Relaxed structures: P3121 GeO2(10-10) on F-43m AlP(110)

3 cells of GeO2(10-10) on 4 of AlP(110), with [0001] along [001]; the film is strained by +4.5% and −3.3% in the plane and +0.3% along its normal. The learned potential PET-MAD placed the film on the substrate, for up to three pairs of terminations. DFT then relaxed up to 6 Å on each side of the interface, with the rest of the substrate held and the rest of the film rigid, and the same atoms of each slab alone.

The strained slab of P3121 GeO2(10-10) alone (45 Ge and 90 O atoms), relaxed in r2SCAN+rVV10:
135
Lattice="0 5.4636 0 -15.4534 0 0 0 0 33.6" pbc="T T F"
O -5.388 3.616 6.484
O -2.824 5.369 6.844
O -13.371 2.193 7.108
O -7.924 2.539 7.149
O -2.786 2.701 7.092
Ge -6.209 2.245 7.21
Ge -3.877 4.053 7.312
O -5.445 0.879 7.695
O -10.609 1.566 7.794
Ge -2.289 1.244 7.864
O -0.529 1.377 7.889
Ge -12.281 1.173 8.048
O -12.488 4.95 8.309
Ge -9.104 2.182 8.427
Ge -14.643 2.357 8.366
O -9.536 3.771 9.027
O -14.92 3.933 9.024
O -4.407 4.067 8.979
O -8.285 0.944 9.378
O -2.709 0.887 9.528
O -13.536 1.373 9.478
Ge -13.603 4.856 9.839
Ge -8.594 4.806 10.07
Ge -3.359 4.834 10.133
O -2.119 3.639 10.413
O -12.422 3.657 10.421
O -7.214 3.752 10.382
O -14.395 5.331 11.396
O -15.343 2.537 11.642
O -10.211 2.5 11.606
O -5.042 2.531 11.621
O -9.374 5.244 11.56
O -4.231 5.266 11.559
Ge -11.835 3.12 11.942
Ge -6.653 3.126 11.93
Ge -1.498 3.11 11.946
Ge -14.38 1.312 12.427
Ge -9.229 1.312 12.427
Ge -4.078 1.312 12.427
O -12.737 1.823 12.691
O -7.586 1.823 12.691
O -2.435 1.823 12.691
O -11.888 4.512 12.971
O -6.737 4.512 12.971
O -1.586 4.512 12.971
O -15.033 0.86 13.979
O -9.882 0.86 13.979
O -4.731 0.86 13.979
Ge -10.887 4.938 14.327
Ge -5.736 4.938 14.327
Ge -0.585 4.938 14.327
O -15.024 3.558 14.672
O -9.873 3.558 14.672
O -4.722 3.558 14.672
O -11.89 5.36 15.684
O -6.739 5.36 15.684
O -1.588 5.36 15.684
O -12.736 2.587 15.96
O -7.585 2.587 15.96
O -2.434 2.587 15.96
Ge -14.379 3.099 16.225
Ge -9.228 3.099 16.225
Ge -4.077 3.099 16.225
Ge -11.805 1.312 16.708
Ge -6.654 1.312 16.708
Ge -1.502 1.312 16.708
O -15.313 1.823 16.972
O -10.161 1.823 16.972
O -5.01 1.823 16.972
O -14.463 4.512 17.252
O -9.312 4.512 17.252
O -4.161 4.512 17.252
O -12.458 0.86 18.26
O -7.306 0.86 18.26
O -2.155 0.86 18.26
Ge -13.463 4.938 18.608
Ge -8.312 4.938 18.608
Ge -3.161 4.938 18.608
O -12.449 3.558 18.952
O -7.298 3.558 18.952
O -2.147 3.558 18.952
O -14.465 5.36 19.964
O -9.314 5.36 19.964
O -4.163 5.36 19.964
O -15.312 2.587 20.24
O -10.161 2.587 20.24
O -5.01 2.587 20.24
Ge -11.803 3.099 20.506
Ge -6.652 3.099 20.506
Ge -1.501 3.099 20.506
Ge -14.38 1.312 20.988
Ge -9.229 1.312 20.988
Ge -4.078 1.312 20.988
O -12.737 1.823 21.252
O -7.586 1.823 21.252
O -2.435 1.823 21.252
O -11.888 4.512 21.532
O -6.737 4.512 21.532
O -1.586 4.512 21.532
O -15.027 0.813 22.533
O -9.876 0.813 22.533
O -4.725 0.813 22.533
Ge -10.839 4.866 22.875
Ge -5.688 4.866 22.875
Ge -0.537 4.866 22.875
O -14.888 3.51 23.034
O -9.737 3.51 23.034
O -4.586 3.51 23.034
O -11.693 5.274 24.33
O -6.542 5.274 24.33
O -1.391 5.274 24.33
O -12.508 2.447 24.356
O -7.357 2.447 24.356
O -2.206 2.447 24.356
Ge -14.161 3.002 24.517
Ge -9.01 3.002 24.517
Ge -3.859 3.002 24.517
O -15.055 1.765 25.348
O -9.903 1.765 25.348
O -4.752 1.765 25.348
O -14.065 4.408 25.582
O -8.914 4.408 25.582
O -3.763 4.408 25.582
Ge -11.546 2.068 25.797
Ge -6.395 2.068 25.797
Ge -1.244 2.068 25.797
Ge -12.407 4.839 25.873
Ge -7.256 4.839 25.873
Ge -2.104 4.839 25.873
O -11.596 3.552 26.726
O -6.445 3.552 26.726
O -1.293 3.552 26.726
O -12.25 0.837 26.79
O -7.099 0.837 26.79
O -1.948 0.837 26.79

The interface (40 Al, 45 Ge, 90 O and 40 P atoms), relaxed in r2SCAN+rVV10:
215
Lattice="0 5.4636 0 -15.4534 0 0 0 0 53.76" pbc="T T F"
P -11.595 1.223 7.168
P -7.732 1.223 7.168
P -3.868 1.223 7.168
P -0.005 1.223 7.168
Al -13.526 2.326 7.776
Al -9.663 2.326 7.776
Al -5.799 2.326 7.776
Al -1.936 2.326 7.776
Al -11.591 0.003 9.191
Al -7.728 0.003 9.191
Al -3.864 0.003 9.191
Al -0.001 0.003 9.191
P -13.524 4.099 9.285
P -9.66 4.099 9.285
P -5.797 4.099 9.285
P -1.934 4.099 9.285
P -11.59 1.342 11.184
P -7.727 1.342 11.184
P -3.863 1.342 11.184
P 0 1.342 11.184
Al -13.52 2.717 11.223
Al -9.657 2.717 11.223
Al -5.794 2.717 11.223
Al -1.93 2.717 11.223
Al -11.59 0 13.131
Al -7.727 0 13.131
Al -3.863 0 13.131
Al 0 0 13.131
P -13.522 4.098 13.131
P -9.658 4.098 13.131
P -5.795 4.098 13.131
P -1.932 4.098 13.131
P -11.59 1.366 15.062
P -7.727 1.366 15.062
P -3.863 1.366 15.062
P 0 1.366 15.062
Al -13.522 2.732 15.062
Al -9.658 2.732 15.062
Al -5.795 2.732 15.062
Al -1.932 2.732 15.062
Al -11.59 0 16.994
Al -7.727 0 16.994
Al -3.863 0 16.994
Al 0 0 16.994
P -13.522 4.098 16.994
P -9.658 4.098 16.994
P -5.795 4.098 16.994
P -1.932 4.098 16.994
P -11.59 1.366 18.926
P -7.727 1.366 18.926
P -3.863 1.366 18.926
P 0 1.366 18.926
Al -13.522 2.732 18.926
Al -9.658 2.732 18.926
Al -5.795 2.732 18.926
Al -1.932 2.732 18.926
P -9.688 4.138 20.784
P -5.767 4.113 20.813
Al -7.745 5.436 20.799
Al -11.636 0.021 20.859
P -13.558 4.104 20.894
P -1.9 4.052 20.914
Al -3.803 5.45 20.895
Al 0 0.056 20.957
Al -5.678 2.541 22.552
P -7.755 1.444 22.666
P -11.604 1.452 22.725
Al -9.72 2.851 22.734
Al -1.944 2.646 22.854
Al -13.541 2.789 22.883
P -3.827 1.178 22.957
P -15.424 1.312 23.022
Al -7.95 5.159 24.122
P -5.963 3.974 24.376
P -9.743 4.063 24.715
Al -11.436 0.285 24.756
P -2.097 4.173 24.756
P -13.367 4.278 24.822
Al -4.233 5.349 25.22
Al -0.063 0.028 25.268
O -11.497 1.522 25.993
O -4.692 1.304 26.148
O -0.313 1.484 26.218
Ge -5.737 2.692 26.258
Ge -1.272 2.908 26.469
Ge -12.197 3.057 26.454
O -4.764 4.145 26.858
O -0.186 4.336 26.946
O -11.002 4.254 27.077
O -7.044 2.38 27.408
O -13.03 2.611 27.955
O -2.185 2.642 27.955
O -8.434 5.389 27.963
O -13.387 5.291 28.245
O -2.975 5.415 28.313
Ge -10.075 4.876 28.396
Ge -15.022 4.806 28.538
Ge -4.581 4.785 28.493
Ge -7.342 1.135 28.63
Ge -12.547 1.22 28.885
O -5.778 0.455 29.029
O -10.852 0.849 29.03
Ge -2.036 1.25 28.999
O -0.409 0.703 29.227
O -4.739 3.38 29.512
O -15.221 3.472 29.629
O -10.075 3.612 29.599
O -7.955 1.753 30.145
O -13.085 1.611 30.502
O -2.665 1.666 30.566
Ge -14.063 3.006 30.848
Ge -8.953 3.046 30.79
Ge -3.725 3.01 30.875
O -13.03 4.371 31.19
O -7.881 4.372 31.192
O -2.76 4.42 31.195
O -15.043 2.569 32.199
O -9.892 2.569 32.199
O -4.741 2.569 32.199
O -10.739 5.342 32.475
O -5.588 5.342 32.475
O -0.437 5.342 32.475
Ge -12.381 4.83 32.741
Ge -7.23 4.83 32.741
Ge -2.079 4.83 32.741
Ge -14.958 1.153 33.224
Ge -9.807 1.153 33.224
Ge -4.656 1.153 33.224
O -13.315 0.642 33.487
O -8.164 0.642 33.487
O -3.013 0.642 33.487
O -12.466 3.417 33.767
O -7.315 3.417 33.767
O -2.164 3.417 33.767
O -10.46 1.606 34.775
O -5.309 1.606 34.775
O -0.158 1.606 34.775
Ge -11.465 2.991 35.123
Ge -6.314 2.991 35.123
Ge -1.163 2.991 35.123
O -10.451 4.37 35.468
O -5.3 4.37 35.468
O -0.149 4.37 35.468
O -12.468 2.569 36.48
O -7.317 2.569 36.48
O -2.166 2.569 36.48
O -13.314 5.342 36.756
O -8.163 5.342 36.756
O -3.012 5.342 36.756
Ge -14.957 4.83 37.021
Ge -9.806 4.83 37.021
Ge -4.655 4.83 37.021
Ge -12.383 1.153 37.504
Ge -7.232 1.153 37.504
Ge -2.08 1.153 37.504
O -10.739 0.642 37.768
O -5.588 0.642 37.768
O -0.437 0.642 37.768
O -15.041 3.417 38.048
O -9.89 3.417 38.048
O -4.739 3.417 38.048
O -13.036 1.606 39.056
O -7.885 1.606 39.056
O -2.733 1.606 39.056
Ge -14.041 2.991 39.404
Ge -8.89 2.991 39.404
Ge -3.739 2.991 39.404
O -13.027 4.37 39.748
O -7.876 4.37 39.748
O -2.725 4.37 39.748
O -15.043 2.569 40.761
O -9.892 2.569 40.761
O -4.741 2.569 40.761
O -10.739 5.342 41.036
O -5.588 5.342 41.036
O -0.437 5.342 41.036
Ge -12.381 4.83 41.302
Ge -7.23 4.83 41.302
Ge -2.079 4.83 41.302
Ge -14.988 1.174 41.794
Ge -9.837 1.174 41.794
Ge -4.686 1.174 41.794
O -13.382 0.565 42.099
O -8.231 0.565 42.099
O -3.08 0.565 42.099
O -12.414 3.373 42.286
O -7.263 3.373 42.286
O -2.112 3.373 42.286
O -10.45 1.722 43.313
O -5.299 1.722 43.313
O -0.147 1.722 43.313
Ge -11.632 2.943 43.825
Ge -6.48 2.943 43.825
Ge -1.329 2.943 43.825
O -11.56 4.933 44.205
O -6.409 4.933 44.205
O -1.258 4.933 44.205
O -13.008 2.088 44.598
O -7.857 2.088 44.598
O -2.706 2.088 44.598
Ge -12.62 0.564 45.248
Ge -7.468 0.564 45.248
Ge -2.317 0.564 45.248
O -10.697 3.006 45.469
O -5.546 3.006 45.469
O -0.395 3.006 45.469
Ge -10.44 4.671 45.69
Ge -5.289 4.671 45.69
Ge -0.138 4.671 45.69
O -13.944 5.061 45.765
O -8.793 5.061 45.765
O -3.642 5.061 45.765
O -11.442 0.345 46.575
O -6.291 0.345 46.575
O -1.139 0.345 46.575

The strained slab of P3121 GeO2(10-10) alone (45 Ge and 90 O atoms), relaxed in r2SCAN+rVV10:
135
Lattice="0 5.4636 0 -15.4534 0 0 0 0 33.6" pbc="T T F"
O -14.781 1.586 7.04
O -9.632 1.602 7.036
O -4.48 1.589 7.038
O -15.4 4.331 6.997
O -10.258 4.344 6.994
O -5.099 4.334 6.995
Ge -10.426 2.882 7.904
Ge -5.272 2.872 7.905
Ge -0.12 2.869 7.906
Ge -14.711 0.117 7.986
Ge -9.563 0.131 7.977
Ge -4.411 0.12 7.982
O -12.08 2.448 8.236
O -6.927 2.446 8.238
O -1.775 2.441 8.239
O -13.064 5.268 8.426
O -7.918 5.272 8.417
O -2.765 5.266 8.424
Ge -12.161 1.022 9.279
Ge -7.013 1.018 9.278
Ge -1.86 1.015 9.281
O -10.519 0.447 9.447
O -5.373 0.437 9.449
O -14.82 3.257 9.446
O -9.675 3.264 9.447
O -4.518 3.256 9.446
O -0.219 0.436 9.452
O -12.872 1.538 10.776
O -7.727 1.536 10.774
O -2.572 1.534 10.777
Ge -13.968 2.909 10.906
Ge -8.819 2.91 10.904
Ge -3.665 2.908 10.906
O -13.013 4.33 11.226
O -7.861 4.329 11.225
O -2.709 4.328 11.225
O -15.046 2.557 12.234
O -9.895 2.557 12.234
O -4.744 2.557 12.234
O -10.742 5.33 12.51
O -5.59 5.33 12.51
O -0.439 5.33 12.51
Ge -12.384 4.819 12.775
Ge -7.233 4.819 12.775
Ge -2.082 4.819 12.775
Ge -14.961 1.142 13.258
Ge -9.81 1.142 13.258
Ge -4.659 1.142 13.258
O -13.318 0.63 13.522
O -8.167 0.63 13.522
O -3.015 0.63 13.522
O -12.469 3.405 13.802
O -7.317 3.405 13.802
O -2.166 3.405 13.802
O -10.463 1.594 14.81
O -5.312 1.594 14.81
O -0.161 1.594 14.81
Ge -11.468 2.979 15.158
Ge -6.317 2.979 15.158
Ge -1.166 2.979 15.158
O -10.454 4.359 15.503
O -5.303 4.359 15.503
O -0.152 4.359 15.503
O -12.471 2.557 16.515
O -7.32 2.557 16.515
O -2.168 2.557 16.515
O -13.317 5.33 16.791
O -8.166 5.33 16.791
O -3.015 5.33 16.791
Ge -14.96 4.819 17.056
Ge -9.809 4.819 17.056
Ge -4.658 4.819 17.056
Ge -12.385 1.142 17.539
Ge -7.234 1.142 17.539
Ge -2.083 1.142 17.539
O -10.742 0.63 17.803
O -5.591 0.63 17.803
O -0.44 0.63 17.803
O -15.044 3.405 18.083
O -9.893 3.405 18.083
O -4.742 3.405 18.083
O -13.038 1.594 19.091
O -7.887 1.594 19.091
O -2.736 1.594 19.091
Ge -14.044 2.979 19.439
Ge -8.893 2.979 19.439
Ge -3.741 2.979 19.439
O -13.03 4.359 19.783
O -7.879 4.359 19.783
O -2.727 4.359 19.783
O -15.046 2.557 20.795
O -9.895 2.557 20.795
O -4.744 2.557 20.795
O -10.742 5.33 21.071
O -5.59 5.33 21.071
O -0.439 5.33 21.071
Ge -12.384 4.819 21.337
Ge -7.233 4.819 21.337
Ge -2.082 4.819 21.337
Ge -14.991 1.162 21.828
Ge -9.84 1.162 21.828
Ge -4.689 1.162 21.828
O -13.385 0.553 22.134
O -8.234 0.553 22.134
O -3.083 0.553 22.134
O -12.417 3.361 22.321
O -7.266 3.361 22.321
O -2.115 3.361 22.321
O -10.452 1.711 23.348
O -5.301 1.711 23.348
O -0.15 1.711 23.348
Ge -11.634 2.932 23.86
Ge -6.483 2.932 23.86
Ge -1.332 2.932 23.86
O -11.563 4.922 24.24
O -6.412 4.922 24.24
O -1.26 4.922 24.24
O -13.011 2.077 24.633
O -7.86 2.077 24.633
O -2.708 2.077 24.633
Ge -12.622 0.552 25.283
Ge -7.471 0.552 25.283
Ge -2.32 0.552 25.283
O -10.7 2.994 25.504
O -5.548 2.994 25.504
O -0.397 2.994 25.504
Ge -10.443 4.659 25.725
Ge -5.291 4.659 25.725
Ge -0.14 4.659 25.725
O -13.947 5.049 25.8
O -8.796 5.049 25.8
O -3.644 5.049 25.8
O -11.444 0.333 26.61
O -6.293 0.333 26.61
O -1.142 0.333 26.61
